Relaxed surfaces of GeMn8 (I4/mmm)

Miller indices refer to the conventional cell with roughly a = 8.0 Å, c = 3.6 Å. A slab's termination, or an adsorbate's site, needn't be the most stable one. Unless it was free, the lattice is the bulk crystal's, which may come from another functional.

A (110) slab (2 Ge and 16 Mn atoms, net moment 2.9 μB), relaxed in RPBE with the first 9 atoms held:
18
Lattice="3.6051 0 0 1.8026 5.5946 0 0 0 23.3872" pbc="T T F"
Mn 0 0 5.832
Mn 1.803 1.79 5.904
Mn 3.605 3.804 5.904
Mn 1.803 0 7.682
Mn 3.605 1.87 7.703
Mn 1.803 3.725 7.703
Ge 0 0 9.524
Mn 1.803 1.907 9.524
Mn 3.605 3.688 9.524
Mn 1.803 0 11.381
Mn 3.605 1.854 11.38
Mn 1.803 3.74 11.38
Mn 0 0 13.154
Mn 1.803 1.826 13.181
Mn 3.605 3.769 13.181
Mn 3.605 1.764 14.934
Mn 1.803 3.831 14.934
Ge 1.803 0 15.098

A (110) slab with H added as an adsorbate (6 Ge, 1 H and 48 Mn atoms, net moment 7.3 μB), relaxed in RPBE with the first 27 atoms held:
55
Lattice="5.4077 5.5946 0 -5.4077 5.5946 0 0 0 23.3872" pbc="T T F"
Mn 0 0 5.832
Mn -1.803 5.595 5.832
Mn 1.803 5.595 5.832
Mn -3.605 3.804 5.904
Mn 0 3.804 5.904
Mn 3.605 3.804 5.904
Mn -3.605 7.385 5.904
Mn 0 7.385 5.904
Mn 3.605 7.385 5.904
Mn 0 1.87 7.703
Mn -1.803 3.725 7.703
Mn 1.803 3.725 7.703
Mn -3.605 5.595 7.682
Mn 0 5.595 7.682
Mn 3.605 5.595 7.682
Mn -1.803 7.465 7.703
Mn 1.803 7.465 7.703
Mn 0 9.319 7.703
Ge 0 0 9.524
Mn -1.803 1.907 9.524
Mn 1.803 1.907 9.524
Mn 0 3.688 9.524
Ge -1.803 5.595 9.524
Ge 1.803 5.595 9.524
Mn 0 7.501 9.524
Mn -1.803 9.283 9.524
Mn 1.803 9.283 9.524
Mn 0.009 1.856 11.388
Mn -1.812 3.739 11.388
Mn 1.81 3.74 11.376
Mn -3.605 5.595 11.38
Mn -0.003 5.584 11.375
Mn 3.609 5.605 11.375
Mn -1.802 7.447 11.37
Mn 1.795 7.45 11.376
Mn -0.001 9.337 11.37
Mn 1.803 5.595 13.148
Mn -3.641 3.784 13.195
Mn 0.015 3.757 13.17
Mn 3.623 3.782 13.156
Mn -1.803 5.6 13.165
Mn -3.57 7.405 13.195
Mn -0.017 7.407 13.155
Mn 3.589 7.431 13.17
Mn 0 11.184 13.164
Mn 0.021 1.778 14.93
Mn -1.824 3.816 14.931
Mn 1.873 3.805 14.933
Mn 1.731 7.383 14.934
Mn -1.725 7.358 15.03
Mn -0.076 9.426 15.03
Ge 0.012 5.536 15.07
Ge -3.605 5.595 15.115
Ge 3.593 5.652 15.07
H -0.896 8.39 16.183

A (110) slab with H added as an adsorbate (6 Ge, 1 H and 48 Mn atoms, net moment 8.2 μB), relaxed in RPBE with the first 27 atoms held:
55
Lattice="5.4077 5.5946 0 -5.4077 5.5946 0 0 0 23.3872" pbc="T T F"
Ge -3.605 5.595 5.804
Ge 0 5.595 5.804
Ge 3.605 5.595 5.804
Mn 0 1.763 5.963
Mn -1.803 3.832 5.963
Mn 1.803 3.832 5.963
Mn -1.803 7.357 5.963
Mn 1.803 7.357 5.963
Mn 0 9.427 5.963
Mn 0 0 7.749
Mn -3.605 3.769 7.72
Mn 0 3.769 7.72
Mn 3.605 3.769 7.72
Mn -1.803 5.595 7.749
Mn 1.803 5.595 7.749
Mn -3.605 7.421 7.72
Mn 0 7.421 7.72
Mn 3.605 7.421 7.72
Mn 0 1.854 9.524
Mn -1.803 3.74 9.524
Mn 1.803 3.74 9.524
Mn -3.605 5.595 9.511
Mn 0 5.595 9.511
Mn 3.605 5.595 9.511
Mn -1.803 7.449 9.524
Mn 1.803 7.449 9.524
Mn 0 9.335 9.524
Mn -1.804 1.897 11.391
Mn 1.803 1.901 11.365
Mn -0.001 3.697 11.391
Ge -1.792 5.595 11.364
Ge 1.803 5.594 11.389
Ge 5.397 5.595 11.364
Mn 0.002 7.492 11.391
Mn -1.802 9.291 11.391
Mn 1.803 9.289 11.366
Mn -0.009 1.855 13.196
Mn -1.797 3.741 13.198
Mn 1.803 3.685 13.202
Mn -3.605 5.595 13.152
Mn -0.007 5.594 13.248
Mn 3.613 5.594 13.248
Mn -1.794 7.45 13.196
Mn 1.803 7.502 13.205
Mn -0.005 9.336 13.198
Mn 0.042 3.765 15.006
Mn 3.563 3.765 15.006
Mn -3.605 3.906 14.988
Mn 1.803 5.594 15.046
Mn -3.605 7.283 14.988
Mn 0.041 7.422 15.007
Mn 3.565 7.422 15.007
Mn -1.77 5.595 15.091
Mn 5.375 5.595 15.091
H -3.605 5.595 15.968

A (110) slab (6 Ge and 48 Mn atoms, net moment 8.8 μB), relaxed in RPBE with the first 27 atoms held:
54
Lattice="5.4077 5.5946 0 -5.4077 5.5946 0 0 0 23.3872" pbc="T T F"
Mn 0 0 5.832
Mn -1.803 5.595 5.832
Mn 1.803 5.595 5.832
Mn -3.605 3.804 5.904
Mn 0 3.804 5.904
Mn 3.605 3.804 5.904
Mn -3.605 7.385 5.904
Mn 0 7.385 5.904
Mn 3.605 7.385 5.904
Mn 0 1.87 7.703
Mn -1.803 3.725 7.703
Mn 1.803 3.725 7.703
Mn -3.605 5.595 7.682
Mn 0 5.595 7.682
Mn 3.605 5.595 7.682
Mn -1.803 7.465 7.703
Mn 1.803 7.465 7.703
Mn 0 9.319 7.703
Ge 0 0 9.524
Mn -1.803 1.907 9.524
Mn 1.803 1.907 9.524
Mn 0 3.688 9.524
Ge -1.803 5.595 9.524
Ge 1.803 5.595 9.524
Mn 0 7.501 9.524
Mn -1.803 9.283 9.524
Mn 1.803 9.283 9.524
Mn 0 1.853 11.38
Mn -1.803 3.741 11.38
Mn 1.803 3.741 11.38
Mn -3.605 5.595 11.381
Mn 0 5.595 11.381
Mn 3.605 5.595 11.381
Mn -1.803 7.448 11.38
Mn 1.803 7.448 11.38
Mn 0 9.334 11.38
Mn 0 -0.001 13.153
Mn -3.606 3.769 13.181
Mn 0 3.77 13.181
Mn 3.606 3.769 13.181
Mn -1.804 5.594 13.154
Mn 1.804 5.594 13.154
Mn -3.606 7.419 13.181
Mn 0 7.418 13.18
Mn 3.606 7.419 13.181
Mn 0 1.763 14.928
Mn -1.802 3.832 14.943
Mn 1.802 3.832 14.943
Mn -1.802 7.358 14.933
Mn 1.802 7.358 14.933
Mn 0 9.428 14.941
Ge -3.605 5.594 15.101
Ge 0 5.595 15.1
Ge 3.605 5.594 15.101

A (110) slab with N added as an adsorbate (6 Ge, 48 Mn and 1 N atoms, net moment 8.7 μB), relaxed in RPBE with the first 27 atoms held:
55
Lattice="5.4077 5.5946 0 -5.4077 5.5946 0 0 0 23.3872" pbc="T T F"
Ge -3.605 5.595 5.804
Ge 0 5.595 5.804
Ge 3.605 5.595 5.804
Mn 0 1.763 5.963
Mn -1.803 3.832 5.963
Mn 1.803 3.832 5.963
Mn -1.803 7.357 5.963
Mn 1.803 7.357 5.963
Mn 0 9.427 5.963
Mn 0 0 7.749
Mn -3.605 3.769 7.72
Mn 0 3.769 7.72
Mn 3.605 3.769 7.72
Mn -1.803 5.595 7.749
Mn 1.803 5.595 7.749
Mn -3.605 7.421 7.72
Mn 0 7.421 7.72
Mn 3.605 7.421 7.72
Mn 0 1.854 9.524
Mn -1.803 3.74 9.524
Mn 1.803 3.74 9.524
Mn -3.605 5.595 9.511
Mn 0 5.595 9.511
Mn 3.605 5.595 9.511
Mn -1.803 7.449 9.524
Mn 1.803 7.449 9.524
Mn 0 9.335 9.524
Mn -1.803 1.904 11.394
Mn 1.807 1.897 11.377
Mn -0.001 3.697 11.399
Ge -1.803 5.581 11.376
Ge 1.806 5.595 11.37
Ge 5.404 5.595 11.37
Mn -0.005 7.492 11.377
Mn -1.803 9.294 11.378
Mn 1.804 9.291 11.399
Mn 0.027 1.873 13.203
Mn -1.803 3.722 13.198
Mn 1.838 3.73 13.209
Mn -3.637 5.582 13.225
Mn 0.032 5.582 13.225
Mn 3.605 5.619 13.223
Mn -1.803 7.439 13.164
Mn 1.776 7.467 13.203
Mn -0.036 9.324 13.209
Mn -1.803 5.574 14.889
Mn -1.803 1.89 14.99
Mn 0.139 3.78 15.04
Mn 3.605 3.778 14.977
Mn -3.546 7.299 15.048
Mn -0.059 7.299 15.048
Mn 1.664 9.375 15.04
Mn 1.884 5.627 15.098
Mn 5.326 5.627 15.098
N -1.803 3.777 15.365
